Relaxed structures from a DFT study of S on N's site next to a vacancy of Ga in GaN (P63mc)

They can include metastable forms, forms that only their symmetry keeps from distorting, and reference structures, such as a clean host or a free molecule. Many lattices were held, and may come from another functional. Learned potentials proposed many of the starting structures, and made any amorphous part.

A supercell with the defect (77 Ga, 77 N and 1 S atoms, charge -2), relaxed in r2SCAN:
155
Lattice="11.1438 -2.7574 5.1846 -1.592 -8.2721 10.3692 6.3679 -5.5148 -10.3692" pbc="T T T"
N 7.962 -6.431 -8.413
Ga 6.357 -7.353 -7.796
N 9.557 -7.357 -5.835
N 12.735 -7.352 -5.815
N 6.375 -7.343 -5.836
N 4.775 -4.602 -5.837
Ga 6.374 -9.183 -5.183
Ga 9.549 -9.191 -5.177
Ga 4.778 -6.436 -5.191
Ga 7.965 -6.437 -5.213
Ga 11.145 -6.432 -5.185
N 15.915 -9.195 -3.26
N 7.965 -6.44 -3.26
N 11.135 -6.443 -3.252
N 6.362 -3.67 -3.261
N 6.373 -9.182 -3.225
N 9.549 -9.195 -3.227
N 12.732 -9.19 -3.216
N 4.783 -6.431 -3.231
N 3.188 -3.679 -3.234
Ga 7.997 -4.572 -2.741
Ga 4.775 -10.121 -2.604
Ga 7.957 -10.113 -2.592
Ga 11.146 -10.112 -2.587
Ga 14.333 -10.116 -2.601
Ga 9.558 -7.35 -2.59
Ga 15.907 -7.362 -2.613
Ga 6.377 -7.344 -2.595
Ga 12.722 -7.344 -2.573
Ga 4.781 -4.589 -2.599
N 11.312 -4.698 -0.71
N 6.36 -12.868 -0.639
N 4.774 -10.109 -0.644
N 7.957 -10.111 -0.637
N 11.148 -10.117 -0.637
N 14.343 -10.126 -0.642
N 3.194 -7.35 -0.638
N 6.367 -7.36 -0.638
N 9.569 -7.394 -0.64
N 12.753 -7.397 -0.628
N 4.762 -4.59 -0.639
N 3.182 -1.837 -0.639
S 8.288 -4.402 -0.517
Ga 4.763 -11.951 -0.003
Ga 14.336 -11.971 -0.013
Ga 7.944 -11.948 -0.005
Ga 11.142 -11.948 0
Ga 6.359 -9.203 -0.004
Ga 9.567 -9.209 0
Ga 12.752 -9.21 -0.002
Ga 4.782 -6.428 0.008
Ga 11.153 -6.402 -0.009
Ga 14.318 -6.428 -0.014
Ga 3.163 -3.674 -0.002
Ga 1.584 -0.923 -0.003
Ga 7.984 -6.543 0.058
Ga 6.279 -3.601 0.058
N 7.958 -11.945 1.948
N 14.331 -11.949 1.95
N 3.181 -9.192 1.949
N 6.361 -9.194 1.947
N 9.548 -14.704 1.95
N 4.775 -11.949 1.956
N 11.143 -11.946 1.951
N 9.557 -9.193 1.951
N 12.746 -9.201 1.954
N 7.949 -6.466 1.992
N 1.597 -6.433 1.954
N 4.773 -6.434 1.96
N 11.148 -6.448 1.955
N 3.174 -3.679 1.953
N 6.332 -3.672 1.994
N 9.538 -3.685 2.186
Ga 6.366 -12.866 2.587
Ga 9.555 -12.866 2.58
Ga 12.739 -12.875 2.583
Ga 4.768 -10.111 2.587
Ga 7.962 -10.102 2.58
Ga 11.15 -10.111 2.588
Ga 14.334 -10.116 2.59
Ga 3.178 -7.358 2.596
Ga 6.359 -7.361 2.613
Ga 12.733 -7.353 2.583
Ga 9.565 -7.35 2.605
Ga 1.583 -4.598 2.6
Ga 4.759 -4.598 2.615
Ga 7.975 -4.588 2.597
Ga 11.111 -4.582 2.561
Ga 3.184 -1.838 2.585
Ga 6.375 -1.828 2.604
N 6.377 -12.86 4.539
N 9.566 -12.871 4.521
N 12.738 -12.861 4.537
N 4.788 -10.106 4.533
N 7.969 -10.096 4.521
N 11.151 -10.108 4.534
N 12.733 -7.362 4.542
N 3.188 -7.348 4.549
N 14.319 -15.594 4.568
N 1.636 -10.102 4.555
N 6.36 -7.361 4.557
N 9.553 -7.353 4.554
N 1.598 -4.594 4.552
N 4.766 -4.598 4.563
N 7.921 -4.62 4.582
N 11.167 -4.616 4.567
Ga 9.546 -3.679 5.111
Ga 12.734 -14.699 5.193
Ga 14.326 -11.95 5.181
Ga 4.766 -11.943 5.154
Ga 7.988 -11.933 5.151
Ga 11.15 -11.947 5.18
Ga 3.196 -9.188 5.189
Ga 6.375 -9.198 5.188
Ga 9.56 -9.189 5.186
Ga 12.738 -9.194 5.186
Ga 1.58 -6.441 5.185
Ga 4.775 -6.437 5.198
Ga 7.955 -6.443 5.202
Ga 11.145 -6.435 5.192
Ga 6.364 -3.677 5.202
N 12.723 -14.699 7.147
N 8.001 -11.927 7.068
N 11.157 -11.939 7.112
N 3.186 -9.189 7.142
N 6.359 -9.198 7.119
N 9.569 -9.191 7.116
N 1.588 -6.434 7.141
N 4.777 -6.437 7.146
N 11.141 -6.441 7.146
N 7.96 -6.45 7.154
Ga 9.56 -12.862 7.816
Ga 12.721 -12.862 7.796
Ga 1.583 -10.106 7.768
Ga 4.781 -10.106 7.779
Ga 7.971 -10.11 7.817
Ga 11.138 -10.117 7.779
Ga -0.016 -7.364 7.766
Ga 3.18 -7.351 7.777
Ga 6.371 -7.373 7.795
Ga 9.552 -7.373 7.8
N 4.746 -10.073 9.73
N 11.154 -10.11 9.728
N 7.959 -9.923 9.662
N 3.169 -7.337 9.73
N 6.344 -7.328 9.739
N 9.585 -7.333 9.744
Ga 11.106 -11.966 10.358
Ga 3.17 -9.169 10.367
Ga 6.403 -9.21 10.362
Ga 9.522 -9.227 10.36
N 11.149 -11.952 12.324
N 6.358 -9.186 12.324
N 9.554 -9.188 12.326
Ga 7.955 -10.146 12.933
